Relaxed point defects in TlInTeO6 (P321)

Each is one defect in a periodic cell, named by the atoms that it adds and removes. Nearby atoms may have rearranged, and its site needn't be the most stable one. Unless it was free, the lattice is the bulk crystal's, which may come from another functional.

One O vacancy (In9O53Te9Tl9, charge +2), loosely relaxed in r2SCAN+rVV10:
80
Lattice="8.9877 0 -4.9373 -4.4938 7.7836 -4.9373 4.4938 7.7836 4.9373" pbc="T T T"
In 1.938 7.775 -7.484
In 5.755 9.828 -7.462
In 5.814 5.506 -7.319
O 4.407 4.173 -6.369
O 0.333 6.724 -6.37
O 1.426 9.581 -6.375
O 7.536 9.713 -6.27
O 7.501 4.623 -6.246
O 3.207 6.923 -6.061
O 5.904 7.254 -6.123
O 4.426 9.481 -5.916
Tl -1.039 7.705 -4.998
Te -4.428 7.782 -4.966
Tl 7.845 7.906 -5
Tl 7.309 2.877 -4.932
Tl 2.761 4.878 -4.95
Te 4.473 7.808 -4.937
Tl 2.742 10.705 -4.94
Tl 7.545 12.633 -4.751
O -2.94 8.473 -4
O 4.362 6.178 -3.938
O 3.156 8.678 -3.853
O 7.88 0.973 -3.761
O 5.903 8.382 -3.802
O 8.948 14.063 -3.783
O 3.023 3.152 -3.576
O 5.766 3.623 -3.566
O 7.505 6.073 -3.623
O 7.49 10.814 -3.605
O 1.143 11.421 -3.616
O 4.497 11.373 -3.635
O 10.161 11.389 -3.58
O 5.951 13.702 -3.599
O -1.366 6.01 -3.49
O 1.394 5.973 -3.499
O 9.233 8.71 -3.497
O 0.169 8.814 -3.499
O 9.005 3.594 -3.309
Te 8.823 5.321 -2.571
In 1.326 2.257 -2.475
Te 4.523 2.573 -2.519
In 5.686 5.56 -2.461
In 5.77 9.996 -2.476
Te 8.99 10.328 -2.465
Te -0.059 10.428 -2.483
Te 4.521 12.941 -2.512
In 1.321 13.333 -2.543
Te 0.005 5.189 -2.418
In 1.856 7.823 -2.431
In 10.946 7.757 -2.449
O 3.17 1.705 -1.459
O 4.488 4.146 -1.394
O 7.487 4.703 -1.367
O 7.609 9.522 -1.391
O 10.399 9.578 -1.405
O 1.329 9.662 -1.386
O 5.737 11.925 -1.426
O -0.063 12.055 -1.43
O 3.012 12.395 -1.447
O 1.203 4.144 -1.317
O 9.324 6.639 -1.304
O 0.277 6.751 -1.302
O -0.161 1.541 -1.142
O 3.221 6.859 -1.135
O 5.915 7.106 -1.07
O 4.32 9.361 -1.105
O 1.444 14.86 -1.134
O 12.147 6.868 -0.971
Tl 2.835 4.846 -0.033
Te 4.467 7.797 -0.007
Tl 7.851 7.801 0.013
Tl 2.805 10.746 0.009
O 4.288 6.243 1.117
O 5.892 8.449 1.093
O 3.145 8.693 1.05
O 9.334 8.813 1.291
O 7.655 6.014 1.354
O 4.464 11.384 1.423
O 2.894 3.221 1.452
O 1.406 5.896 1.469

One Tl vacancy (In9O54Te9Tl8, charge -3), loosely relaxed in r2SCAN+rVV10:
80
Lattice="8.9877 0 -4.9373 -4.4938 7.7836 -4.9373 4.4938 7.7836 4.9373" pbc="T T T"
In 5.855 5.552 -7.464
In 1.822 7.762 -7.391
In 5.814 10.01 -7.449
O 4.439 4.215 -6.399
O 0.305 6.722 -6.34
O 7.629 9.585 -6.323
O 5.687 11.931 -6.288
O 7.473 4.585 -6.244
O 3.201 6.902 -6.03
O 5.926 7.089 -6.01
O 4.399 9.381 -5.989
Tl 2.792 4.857 -4.955
Tl 7.878 7.798 -4.985
Tl 7.31 12.641 -4.972
Tl 7.278 2.876 -4.891
Te -4.465 7.774 -4.928
Te 4.496 7.787 -4.942
Tl 2.784 10.709 -4.91
O 7.631 0.844 -3.856
O 4.362 6.214 -3.862
O 8.874 13.935 -3.889
O -3.154 8.403 -3.766
O 5.933 8.431 -3.838
O 3.215 8.678 -3.831
O 4.777 1.065 -3.62
O 2.975 3.162 -3.601
O 5.657 3.66 -3.63
O 9.244 8.787 -3.563
O 0.305 8.877 -3.564
O 7.486 10.897 -3.599
O 10.203 11.374 -3.587
O 1.22 11.474 -3.586
O 5.924 13.692 -3.584
O 8.933 3.592 -3.506
O -1.321 5.888 -3.527
O 7.643 6.042 -3.526
O 4.455 11.379 -3.537
O 1.468 5.86 -3.429
Te 4.468 2.617 -2.493
In 5.807 5.551 -2.498
In 1.796 7.797 -2.516
In 10.882 7.787 -2.452
In 5.785 10.036 -2.489
Te 0.032 10.374 -2.508
Te 8.978 10.38 -2.504
In 1.359 2.159 -2.365
Te -0.022 5.124 -2.434
Te 8.988 5.187 -2.436
Te 4.511 13.002 -2.443
In 1.305 13.369 -2.433
O 5.986 1.918 -1.518
O 3.187 1.824 -1.404
O 4.476 4.247 -1.434
O 7.479 4.651 -1.373
O 9.248 6.759 -1.353
O 7.618 9.547 -1.415
O 10.366 9.614 -1.419
O 1.439 9.654 -1.366
O 5.713 11.909 -1.37
O -0.016 11.979 -1.406
O 2.996 12.385 -1.419
O 1.188 4.122 -1.294
O 0.281 6.708 -1.329
O 1.338 14.997 -1.201
O -0.187 1.591 -1.063
O 3.17 6.911 -1.122
O 12.148 6.886 -1.073
O 5.912 7.125 -1.11
O 4.368 9.363 -1.096
Tl 2.815 4.86 -0.036
Te 4.471 7.786 -0.024
Tl 7.855 7.79 0.027
Tl 2.851 10.745 0.014
O 4.358 6.21 1.054
O 5.902 8.466 1.056
O 3.173 8.668 1.071
O 2.996 3.226 1.421
O 1.416 5.943 1.439
O 7.62 6.002 1.369
O 4.491 11.269 1.47

One Tl vacancy (In9O54Te9Tl8, charge -2, atomic moments summing to 0.9 μB), loosely relaxed in r2SCAN+rVV10:
80
Lattice="8.9877 0 -4.9373 -4.4938 7.7836 -4.9373 4.4938 7.7836 4.9373" pbc="T T T"
Te 4.499 7.776 -9.866
In 5.85 5.544 -7.462
In 1.815 7.769 -7.372
In 5.819 10.021 -7.441
O 4.44 4.216 -6.403
O 7.475 4.6 -6.251
O 0.275 6.719 -6.324
O 7.633 9.572 -6.333
O 5.692 11.935 -6.282
O 3.191 6.897 -6.03
O 5.919 7.096 -6.025
O 4.396 9.374 -6.006
Tl 7.872 7.781 -4.979
Tl 7.301 12.634 -4.958
Tl 7.275 2.899 -4.9
Tl 2.807 4.85 -4.949
Te 4.493 7.786 -4.947
Tl 2.801 10.712 -4.928
O 4.363 6.217 -3.863
O 8.871 13.94 -3.898
O 7.65 0.848 -3.836
O -3.144 8.395 -3.779
O 5.927 8.433 -3.845
O 3.203 8.682 -3.844
O 4.783 1.056 -3.612
O 2.98 3.157 -3.601
O 5.66 3.656 -3.626
O 9.24 8.79 -3.57
O 0.289 8.867 -3.57
O 7.481 10.896 -3.599
O 1.22 11.448 -3.592
O 10.198 11.375 -3.597
O 5.923 13.702 -3.56
O 8.93 3.586 -3.498
O -1.327 5.9 -3.526
O 7.641 6.036 -3.522
O 4.459 11.375 -3.539
O 1.469 5.869 -3.441
Te 4.469 2.615 -2.488
In 5.803 5.552 -2.492
In 1.816 7.787 -2.508
In 10.871 7.788 -2.469
In 5.788 10.028 -2.484
Te 0.024 10.383 -2.503
Te 8.979 10.38 -2.507
In 1.314 13.353 -2.45
In 1.356 2.179 -2.376
Te -0.016 5.136 -2.441
Te 8.988 5.189 -2.434
Te 4.505 12.986 -2.444
O 5.981 1.913 -1.506
O 3.18 1.817 -1.409
O 4.474 4.244 -1.43
O 7.481 4.66 -1.364
O 1.435 9.649 -1.387
O 7.62 9.553 -1.414
O 10.373 9.616 -1.423
O 5.709 11.919 -1.365
O -0.02 11.987 -1.41
O 2.988 12.378 -1.42
O 1.186 4.13 -1.298
O 0.282 6.721 -1.338
O 9.259 6.759 -1.348
O 1.346 14.997 -1.19
O -0.181 1.59 -1.053
O 3.18 6.907 -1.112
O 12.163 6.888 -1.09
O 5.918 7.128 -1.105
O 4.37 9.362 -1.091
Tl 2.813 4.861 -0.036
Te 4.481 7.785 -0.014
Tl 7.858 7.799 0.021
Tl 2.851 10.737 0.018
O 4.364 6.207 1.065
O 5.908 8.458 1.072
O 3.181 8.671 1.077
O 2.994 3.217 1.415
O 1.414 5.939 1.436
O 7.627 6.007 1.377
O 4.488 11.28 1.466

One Te vacancy (In9O54Te8Tl9, charge -6), loosely relaxed in r2SCAN+rVV10:
80
Lattice="8.9877 0 -4.9373 -4.4938 7.7836 -4.9373 4.4938 7.7836 4.9373" pbc="T T T"
In 5.701 5.866 -7.619
In 2.217 7.693 -7.613
In 5.551 9.791 -7.617
O 7.59 9.493 -6.356
O 4.435 4.238 -6.346
O 7.441 4.595 -6.298
O 0.263 6.823 -6.302
O 1.451 9.613 -6.342
O 5.783 11.931 -6.301
O 3.085 6.988 -5.804
O 5.891 6.967 -5.81
O 4.514 9.408 -5.799
Tl 7.435 2.784 -4.936
Tl 2.82 4.786 -4.933
Tl -1.3 7.743 -4.941
Tl 7.932 7.834 -4.929
Tl 2.737 10.736 -4.932
Tl 7.35 12.821 -4.935
Te 4.496 7.785 -4.796
O 4.321 6.205 -3.726
O 5.95 8.415 -3.719
O 3.214 8.723 -3.725
O 5.727 3.624 -3.61
O 9.15 3.749 -3.636
O -1.328 5.776 -3.632
O 0.275 8.793 -3.614
O 7.479 10.928 -3.611
O 5.653 13.832 -3.642
O 4.819 1.002 -3.534
O 3.008 3.089 -3.533
O 1.406 5.807 -3.496
O 7.749 6.101 -3.497
O 9.31 8.848 -3.538
O -1.545 10.892 -3.537
O 1.166 11.418 -3.535
O 4.326 11.437 -3.493
O 10.201 11.462 -3.54
O 7.953 1.38 -3.404
O -2.807 7.985 -3.442
O 8.3 13.984 -3.41
Te 4.541 2.601 -2.477
Te 9.169 5.245 -2.451
In 5.908 5.504 -2.528
In 1.813 7.701 -2.527
In 5.767 10.143 -2.522
Te -0.023 10.333 -2.481
Te 8.963 10.417 -2.48
Te 4.355 13.099 -2.452
Te -0.044 5.005 -2.448
In 1.248 1.857 -2.24
In 11.259 7.931 -2.235
In 0.981 13.56 -2.233
O 4.547 4.228 -1.405
O 7.605 4.655 -1.425
O 0.229 6.657 -1.424
O 1.382 9.52 -1.407
O 7.559 9.603 -1.405
O 5.651 12.042 -1.425
O 3.212 1.927 -1.291
O 1.207 4.019 -1.343
O 9.401 6.823 -1.345
O 10.228 9.613 -1.306
O 0.05 11.824 -1.298
O 2.875 12.513 -1.341
O 3.208 6.826 -1.221
O 5.965 7.147 -1.219
O 4.302 9.373 -1.226
Te 4.493 7.785 -0.167
Tl 2.802 4.828 -0.005
Tl 7.898 7.788 0.002
Tl 2.779 10.727 -0.005
O 4.488 6.184 0.87
O 3.106 8.592 0.867
O 5.885 8.595 0.855
O 7.457 6.027 1.372
O 1.504 6.089 1.381
O 4.514 11.219 1.387
O 3.469 6.44 3.441
O 6.196 7.561 3.404
O 3.864 9.325 3.456

One Te vacancy (In9O54Te8Tl9, charge -5, atomic moments summing to 0.8 μB), loosely relaxed in r2SCAN+rVV10:
80
Lattice="8.9877 0 -4.9373 -4.4938 7.7836 -4.9373 4.4938 7.7836 4.9373" pbc="T T T"
In 5.71 5.848 -7.613
In 2.194 7.703 -7.605
In 5.572 9.795 -7.615
O 4.423 4.261 -6.379
O 7.586 9.483 -6.377
O 1.48 9.616 -6.377
O 7.439 4.592 -6.296
O 0.265 6.826 -6.298
O 5.783 11.928 -6.299
O 3.096 6.973 -5.828
O 5.895 6.976 -5.826
O 4.495 9.401 -5.827
Tl 7.414 2.824 -4.93
Tl 2.824 4.787 -4.929
Tl -1.269 7.736 -4.935
Tl 7.925 7.834 -4.931
Tl 2.737 10.732 -4.927
Tl 7.323 12.789 -4.933
Te 4.494 7.784 -4.809
O 4.323 6.206 -3.734
O 5.946 8.422 -3.732
O 3.211 8.719 -3.736
O 4.831 1.006 -3.556
O 5.726 3.632 -3.619
O 9.123 3.734 -3.613
O -1.319 5.791 -3.614
O 0.283 8.793 -3.62
O -1.547 10.881 -3.558
O 7.471 10.929 -3.618
O 10.192 11.471 -3.563
O 5.676 13.815 -3.619
O 7.968 1.33 -3.475
O 3.01 3.088 -3.536
O 1.412 5.802 -3.486
O 7.75 6.102 -3.492
O -2.83 7.985 -3.477
O 9.306 8.85 -3.541
O 1.168 11.422 -3.537
O 4.324 11.439 -3.486
O 8.329 14.016 -3.47
Te 4.547 2.597 -2.488
In 5.901 5.511 -2.523
In 1.82 7.705 -2.52
In 5.764 10.136 -2.516
Te -0.026 10.334 -2.492
Te 8.962 10.426 -2.493
Te -0.035 5.01 -2.436
Te 9.156 5.242 -2.44
Te 4.361 13.091 -2.438
In 11.213 7.924 -2.254
In 1.263 1.88 -2.248
In 1.009 13.542 -2.243
O 4.548 4.216 -1.408
O 7.599 4.663 -1.409
O 0.241 6.653 -1.407
O 1.374 9.532 -1.408
O 7.569 9.611 -1.408
O 5.647 12.034 -1.409
O 3.225 1.89 -1.313
O 1.205 4.01 -1.326
O 9.4 6.82 -1.331
O 10.253 9.64 -1.33
O 0.012 11.845 -1.326
O 2.876 12.517 -1.326
O 3.21 6.826 -1.208
O 5.963 7.149 -1.207
O 4.301 9.37 -1.215
Te 4.493 7.784 -0.153
Tl 2.811 4.827 -0.01
Tl 7.894 7.795 -0.003
Tl 2.781 10.722 -0.006
O 4.476 6.186 0.893
O 3.111 8.599 0.885
O 5.889 8.585 0.874
O 1.521 6.068 1.414
O 7.465 6.056 1.407
O 4.497 11.206 1.421
O 3.478 6.494 3.492
O 6.14 7.561 3.46
O 3.879 9.296 3.485

One In vacancy (In8O54Te9Tl9, charge -3), loosely relaxed in r2SCAN+rVV10:
80
Lattice="8.9877 0 -4.9373 -4.4938 7.7836 -4.9373 4.4938 7.7836 4.9373" pbc="T T T"
In 5.779 5.517 -7.368
In 1.922 7.773 -7.423
In 5.838 10.066 -7.402
O 7.643 9.546 -6.372
O 1.383 9.584 -6.388
O 4.396 4.195 -6.331
O 7.486 4.657 -6.285
O 0.285 6.774 -6.337
O 5.699 11.951 -6.259
O 5.91 7.169 -6.101
O 4.367 9.36 -6.088
O 3.201 6.904 -6.02
Tl 7.32 2.947 -4.957
Tl 7.922 7.73 -5.013
Tl 7.344 12.642 -4.956
Tl 2.752 4.927 -4.886
Tl -1.043 7.812 -4.876
Te 4.515 7.811 -4.933
Tl 2.773 10.563 -4.866
O 4.493 6.158 -3.955
O 7.688 0.919 -3.876
O -3.066 8.517 -3.875
O 6.032 8.451 -3.908
O 3.36 8.72 -3.777
O 8.851 14.03 -3.823
O 0.315 8.905 -3.675
O 2.996 3.086 -3.646
O 5.719 3.59 -3.58
O 1.32 5.92 -3.632
O 7.464 10.929 -3.578
O 10.164 11.415 -3.553
O 1.245 11.452 -3.589
O 8.945 3.602 -3.507
O 7.603 6.018 -3.461
O -1.402 6.067 -3.488
O 9.23 8.808 -3.544
O 4.457 11.391 -3.539
O 5.928 13.727 -3.536
In 1.264 2.262 -2.54
Te 4.476 2.56 -2.529
Te 0.028 5.245 -2.462
In 10.85 7.786 -2.455
In 5.735 9.993 -2.512
Te 0.055 10.353 -2.506
Te 8.949 10.384 -2.482
Te 4.512 12.972 -2.452
In 1.321 13.335 -2.466
Te 8.947 5.177 -2.389
In 5.763 5.505 -2.426
O 3.109 1.696 -1.493
O 1.233 4.137 -1.407
O 4.415 4.142 -1.448
O 7.585 9.542 -1.421
O 10.366 9.629 -1.403
O 1.395 9.686 -1.375
O 5.732 11.942 -1.395
O -0.041 12.005 -1.425
O 3.022 12.455 -1.359
O 7.466 4.579 -1.319
O 0.307 6.696 -1.293
O 9.248 6.747 -1.304
O -0.127 1.571 -1.111
O 3.241 6.817 -1.108
O 12.19 6.904 -1.079
O 5.937 7.098 -1.074
O 4.464 9.392 -0.972
O 1.457 14.874 -1.039
Te 0.023 0.018 -0.001
Tl 2.767 4.929 -0.022
Te 4.439 7.734 -0.01
Tl 7.819 7.805 0.01
Tl 2.752 10.674 -0.036
O 5.881 8.366 1.144
O 3.169 8.663 1.102
O 4.346 6.199 1.153
O 9.287 8.791 1.307
O 3.011 3.212 1.374
O 7.648 6.035 1.409
O 4.347 11.364 1.433
O 1.368 5.947 1.479

One In vacancy (In8O54Te9Tl9, charge -2, atomic moments summing to 0.9 μB), loosely relaxed in r2SCAN+rVV10:
80
Lattice="8.9877 0 -4.9373 -4.4938 7.7836 -4.9373 4.4938 7.7836 4.9373" pbc="T T T"
In 5.781 5.525 -7.375
In 1.921 7.779 -7.411
In 5.817 10.051 -7.411
O 7.634 9.546 -6.384
O 1.378 9.586 -6.366
O 4.415 4.192 -6.342
O 7.495 4.666 -6.285
O 0.288 6.765 -6.315
O 5.713 11.947 -6.28
O 5.912 7.167 -6.087
O 4.362 9.354 -6.089
O 3.203 6.892 -6.022
Tl 7.312 2.94 -4.953
Tl 7.902 7.739 -4.998
Tl 2.769 4.916 -4.889
Tl -1.071 7.782 -4.903
Te 4.502 7.809 -4.928
Tl 2.793 10.585 -4.878
Tl 7.313 12.653 -4.936
O 7.692 0.916 -3.868
O 4.477 6.162 -3.942
O -3.058 8.5 -3.881
O 6.008 8.454 -3.896
O 3.321 8.72 -3.794
O 8.849 14.021 -3.826
O 0.307 8.904 -3.656
O 2.994 3.087 -3.628
O 5.718 3.59 -3.575
O 1.336 5.922 -3.614
O 9.246 8.812 -3.567
O 7.476 10.927 -3.586
O 1.24 11.442 -3.579
O 10.186 11.411 -3.568
O 8.947 3.599 -3.515
O 7.608 6.017 -3.477
O -1.393 6.066 -3.494
O 4.464 11.392 -3.532
O 5.916 13.737 -3.523
In 1.27 2.252 -2.524
Te 4.479 2.562 -2.517
Te 0.031 5.237 -2.462
In 10.858 7.783 -2.461
In 5.753 10.004 -2.501
Te 0.031 10.381 -2.5
Te 8.963 10.382 -2.493
In 1.319 13.338 -2.476
Te 8.954 5.177 -2.401
In 5.77 5.508 -2.433
Te 4.51 12.969 -2.44
O 3.114 1.699 -1.465
O 1.228 4.135 -1.399
O 4.418 4.151 -1.442
O 7.603 9.538 -1.428
O 10.377 9.626 -1.413
O 1.372 9.673 -1.381
O 5.734 11.944 -1.381
O -0.046 11.998 -1.416
O 3.011 12.441 -1.354
O 7.473 4.589 -1.324
O 0.299 6.706 -1.302
O 9.254 6.746 -1.317
O -0.133 1.565 -1.107
O 3.225 6.856 -1.109
O 12.185 6.891 -1.081
O 5.935 7.103 -1.078
O 1.443 14.87 -1.051
O 4.456 9.402 -0.98
Te 0.013 0.009 -0.001
Tl 2.761 4.954 -0.05
Te 4.447 7.746 -0.013
Tl 7.831 7.8 0.009
Tl 2.777 10.672 -0.024
O 4.343 6.197 1.138
O 5.889 8.369 1.141
O 3.181 8.677 1.107
O 3.019 3.191 1.348
O 9.283 8.789 1.324
O 7.648 6.035 1.421
O 4.368 11.369 1.435
O 1.373 5.947 1.463

One interstitial O atom (In9O55Te9Tl9, charge -2), loosely relaxed in r2SCAN+rVV10:
82
Lattice="8.9877 0 -4.9373 -4.4938 7.7836 -4.9373 4.4938 7.7836 4.9373" pbc="T T T"
In 5.736 5.543 -7.373
In 1.996 7.891 -7.286
In 5.727 9.93 -7.118
O 3.787 9.074 -6.463
O 4.466 4.153 -6.339
O 7.446 4.651 -6.286
O 1.245 9.679 -6.252
O 0.342 6.79 -6.208
O 5.707 11.975 -6.237
O 3.262 6.739 -6.059
O 5.935 7.177 -6.051
Tl 2.749 4.885 -4.964
Tl 2.872 10.695 -5.009
Tl 7.325 2.949 -4.896
Te 4.511 7.84 -4.936
Tl -1.144 7.853 -4.927
O 5.495 9.566 -4.912
Tl 7.31 12.684 -4.92
Tl 7.795 7.808 -4.838
O 7.5 0.83 -4.062
O 4.229 6.166 -3.887
O 8.864 14.022 -3.869
O -3.144 8.539 -3.832
O 3.187 8.699 -3.848
O 2.974 3.137 -3.623
O 5.723 3.637 -3.55
O 7.702 5.853 -3.647
O 0.306 8.829 -3.605
O 9.31 8.825 -3.624
O 7.531 10.938 -3.598
O 1.208 11.45 -3.634
O 4.749 1.041 -3.502
O 1.357 5.98 -3.483
O -1.409 6.095 -3.466
O -1.534 10.923 -3.518
O 4.342 11.447 -3.455
O 5.92 13.788 -3.475
O 9.004 3.499 -3.448
O 5.958 7.815 -3.399
In 5.767 9.935 -2.724
In 5.796 5.684 -2.562
In 1.268 2.317 -2.483
Te 4.451 2.653 -2.486
Te 9.008 5.15 -2.46
In 1.897 7.78 -2.452
In 10.91 7.777 -2.482
Te 0.019 10.408 -2.527
Te 9.009 10.372 -2.499
In 1.306 13.347 -2.483
Te -0.042 5.248 -2.403
Te 4.521 13.029 -2.391
O 4.394 4.301 -1.49
O 7.608 9.504 -1.499
O 1.484 9.668 -1.489
O 3.063 1.861 -1.385
O 7.485 4.668 -1.384
O 9.235 6.778 -1.431
O -1.259 9.496 -1.438
O 10.389 9.595 -1.411
O 5.711 11.901 -1.385
O -0.009 11.983 -1.407
O 1.17 4.203 -1.33
O 0.246 6.801 -1.309
O 2.999 12.525 -1.292
O 12.257 6.84 -1.163
O -0.163 1.59 -1.135
O 3.212 6.901 -1.067
O 4.455 9.333 -1.122
O 1.45 14.94 -1.075
O 5.96 6.926 -0.854
Te -0.013 0.035 -0.022
Tl 2.838 4.826 0.022
Te 4.514 7.797 0.021
Tl 7.896 7.838 0.008
Tl 2.841 10.733 -0.042
O 5.913 8.492 1.126
O 3.192 8.74 1.058
O 4.279 6.281 1.188
O 1.448 5.915 1.43
O 1.243 11.409 1.365
O 4.42 11.443 1.421
O 7.655 6.133 1.499

One interstitial O atom (In9O55Te9Tl9, charge -1, atomic moments summing to 0.9 μB), loosely relaxed in r2SCAN+rVV10:
82
Lattice="8.9877 0 -4.9373 -4.4938 7.7836 -4.9373 4.4938 7.7836 4.9373" pbc="T T T"
In 5.764 5.54 -7.388
In 1.942 7.855 -7.327
In 5.779 9.972 -7.237
O 4.444 4.18 -6.358
O 3.922 9.166 -6.394
O 7.465 4.662 -6.285
O 1.304 9.664 -6.299
O 0.315 6.781 -6.229
O 5.699 11.952 -6.247
O 3.22 6.817 -6.024
O 5.931 7.164 -6.036
Tl 2.764 4.879 -4.958
Tl 2.811 10.723 -4.972
Te 8.973 0.024 -4.946
Tl 7.314 2.947 -4.91
Tl -1.138 7.837 -4.926
Te 4.514 7.832 -4.935
Tl 7.846 7.779 -4.88
O 5.515 9.557 -4.926
Tl 7.299 12.672 -4.918
O 7.56 0.859 -3.98
O 4.281 6.181 -3.891
O 8.854 14.016 -3.851
O -3.117 8.506 -3.837
O 3.216 8.715 -3.848
O 2.972 3.139 -3.611
O 5.71 3.637 -3.568
O 7.669 5.91 -3.601
O 0.324 8.835 -3.619
O 9.29 8.818 -3.605
O 7.503 10.915 -3.599
O 10.213 11.407 -3.573
O 1.193 11.457 -3.622
O 4.749 1.036 -3.528
O 8.986 3.536 -3.48
O 1.381 5.971 -3.498
O -1.386 6.08 -3.479
O 5.959 7.96 -3.456
O -1.521 10.916 -3.538
O 4.351 11.426 -3.459
O 5.901 13.767 -3.482
In 5.762 9.989 -2.614
In 1.274 2.288 -2.472
Te 4.458 2.638 -2.497
In 5.788 5.637 -2.532
In 1.909 7.786 -2.466
In 10.896 7.779 -2.473
Te 0.021 10.396 -2.52
Te 8.993 10.375 -2.495
In 1.289 13.345 -2.464
Te -0.02 5.228 -2.419
Te 8.998 5.159 -2.449
Te 4.494 13.017 -2.4
O 4.41 4.267 -1.468
O -1.272 9.478 -1.456
O 7.608 9.526 -1.459
O 1.476 9.66 -1.48
O 3.087 1.83 -1.394
O 7.478 4.662 -1.376
O 9.243 6.767 -1.402
O 10.381 9.608 -1.408
O 5.699 11.919 -1.371
O -0.029 11.971 -1.405
O 1.188 4.185 -1.341
O 0.279 6.784 -1.328
O 2.983 12.501 -1.301
O -0.164 1.584 -1.114
O 3.211 6.892 -1.079
O 12.227 6.851 -1.131
O 4.415 9.339 -1.102
O 1.436 14.933 -1.075
O 5.944 6.98 -0.921
Tl 2.824 4.838 0.015
Te 4.499 7.792 0.021
Tl 7.881 7.822 0.006
Tl 2.826 10.725 -0.021
O 5.909 8.476 1.118
O 3.185 8.724 1.072
O 4.288 6.262 1.168
O 1.431 5.923 1.433
O 4.428 11.42 1.421
O 7.633 6.104 1.479

One interstitial Tl atom (In9O54Te9Tl10, charge +3), loosely relaxed in r2SCAN+rVV10:
82
Lattice="8.9877 0 -4.9373 -4.4938 7.7836 -4.9373 4.4938 7.7836 4.9373" pbc="T T T"
In 1.97 7.694 -7.483
In 5.834 5.57 -7.381
In 5.791 10.042 -7.395
O 1.399 9.502 -6.492
O 5.806 12.078 -6.487
O 4.428 4.228 -6.403
O 7.493 4.661 -6.315
O 0.384 6.814 -6.09
O 5.944 7.25 -6.11
O 3.204 6.974 -5.955
O 4.408 9.495 -5.865
Tl 7.265 2.922 -5.002
Tl 7.904 7.845 -4.997
Te 8.972 0.051 -4.921
Tl 2.915 4.872 -4.868
Te 4.565 7.8 -4.918
Tl -1.141 7.862 -4.873
Tl 2.491 10.313 -4.882
Tl 7.7 12.595 -4.884
Tl 4.475 12.796 -4.885
O 4.461 6.181 -3.895
O -3.057 8.541 -3.889
O 7.739 0.994 -3.799
O 5.995 8.4 -3.797
O 2.991 3.016 -3.661
O 9.075 3.565 -3.749
O 7.554 5.975 -3.725
O 3.332 8.652 -3.699
O 0.43 8.889 -3.67
O 10.098 11.478 -3.664
O 8.817 14.121 -3.707
O 5.693 3.588 -3.635
O 9.259 8.832 -3.592
O -1.454 10.917 -3.609
O 7.418 10.919 -3.614
O 1.275 11.474 -3.612
O 1.446 5.928 -3.512
O -1.338 6.086 -3.504
O 5.91 13.558 -3.315
O 3.275 13.857 -3.318
O 4.312 11.393 -3.224
Te 9.003 5.198 -2.819
Te 4.49 2.536 -2.572
In 1.274 2.249 -2.467
Te 0.013 5.19 -2.46
In 5.813 5.506 -2.463
In 5.741 9.998 -2.465
Te 0.044 10.397 -2.532
Te 8.969 10.409 -2.533
In 1.349 13.4 -2.495
In 1.921 7.74 -2.421
In 10.88 7.777 -2.439
Te 4.512 12.966 -1.991
O 7.59 4.49 -1.579
O 3.144 1.697 -1.479
O 4.496 4.109 -1.459
O 9.138 6.701 -1.489
O -1.319 9.583 -1.46
O 1.45 9.638 -1.455
O 7.589 9.607 -1.474
O 10.361 9.636 -1.461
O 0.057 12.007 -1.499
O 1.239 4.15 -1.393
O 0.3 6.763 -1.373
O -0.218 1.526 -1.167
O 3.309 6.8 -1.153
O 5.731 11.853 -1.109
O 2.928 12.502 -1.108
O 6.008 6.997 -0.964
O 4.428 9.306 -1.009
O 1.384 14.856 -1.011
O 12.08 6.864 -0.944
Tl 2.857 4.801 -0.069
Te 4.49 7.718 0.03
Tl 7.764 8.05 0.006
Tl 2.772 10.624 0.073
O 4.303 6.17 1.138
O 3.151 8.621 1.065
O 1.408 6.07 1.215
O 5.88 8.339 1.211
O 9.313 8.728 1.282
O 4.405 11.358 1.432

One interstitial Tl atom (In9O54Te9Tl10, charge +1), loosely relaxed in r2SCAN+rVV10:
82
Lattice="8.9877 0 -4.9373 -4.4938 7.7836 -4.9373 4.4938 7.7836 4.9373" pbc="T T T"
In 1.956 7.652 -7.817
In 5.79 5.616 -7.468
In 5.756 10.064 -7.393
O 0.199 6.818 -6.592
O 4.513 4.256 -6.359
O 7.489 4.704 -6.351
O 1.489 9.581 -6.394
O 5.672 11.979 -6.323
O 7.578 9.68 -6.205
O 5.909 7.191 -6.06
O 3.109 6.989 -6.043
O 4.375 9.424 -5.928
Tl 7.313 3.044 -4.977
Tl -1.406 7.804 -4.963
Tl 2.872 10.884 -4.958
Tl 7.319 12.574 -4.979
Tl 2.901 4.772 -4.941
Tl 1.308 7.835 -4.933
Te 4.524 7.817 -4.918
Tl 7.858 7.843 -4.904
O 4.368 6.199 -3.916
O 7.74 1.095 -3.838
O -3.157 8.441 -3.809
O 5.898 8.418 -3.762
O 3.105 8.624 -3.802
O 8.686 14.113 -3.757
O 5.851 13.611 -3.691
O 3.015 3.131 -3.562
O 8.986 3.63 -3.588
O 5.712 3.657 -3.596
O 7.619 6.03 -3.6
O 9.287 8.873 -3.591
O -1.492 10.854 -3.56
O 1.209 11.326 -3.561
O 10.164 11.51 -3.639
O -1.315 6.076 -3.519
O 1.484 6.061 -3.466
O 7.48 10.949 -3.522
O 4.461 11.246 -3.467
O 0.188 8.725 -3.243
In 1.327 2.297 -2.463
Te 4.54 2.602 -2.515
Te 9.007 5.232 -2.518
In 5.784 5.582 -2.481
In 10.873 7.821 -2.508
Te 9.024 10.436 -2.5
Te 4.491 12.896 -2.514
In 1.352 13.291 -2.509
Te 0.041 5.25 -2.407
In 5.865 10.009 -2.373
Te -0.018 10.421 -2.387
In 1.972 7.899 -2.032
O 7.488 4.678 -1.461
O 9.232 6.812 -1.453
O 10.48 9.707 -1.486
O 3.18 1.755 -1.44
O 1.262 4.2 -1.359
O 4.514 4.173 -1.393
O 7.704 9.597 -1.362
O -0.061 12.077 -1.438
O 3.017 12.469 -1.358
O 1.414 9.756 -1.251
O 5.734 12.002 -1.35
O 0.325 6.76 -1.241
O -0.106 1.599 -1.119
O 3.356 6.795 -1.067
O 5.986 7.122 -1.055
O 4.367 9.322 -1.076
O 1.29 14.819 -1.058
O 12.008 6.97 -0.976
Tl 2.866 4.805 0.046
Tl 7.902 7.76 -0.002
Te 13.387 7.835 -0.019
Te 4.57 7.779 0.06
Tl 2.886 10.793 0.091
O 5.982 8.45 1.149
O 3.225 8.687 1.075
O 4.378 6.223 1.155
O 7.618 5.852 1.262
O 9.32 8.844 1.27
O 1.453 5.977 1.382
O 4.539 11.454 1.398
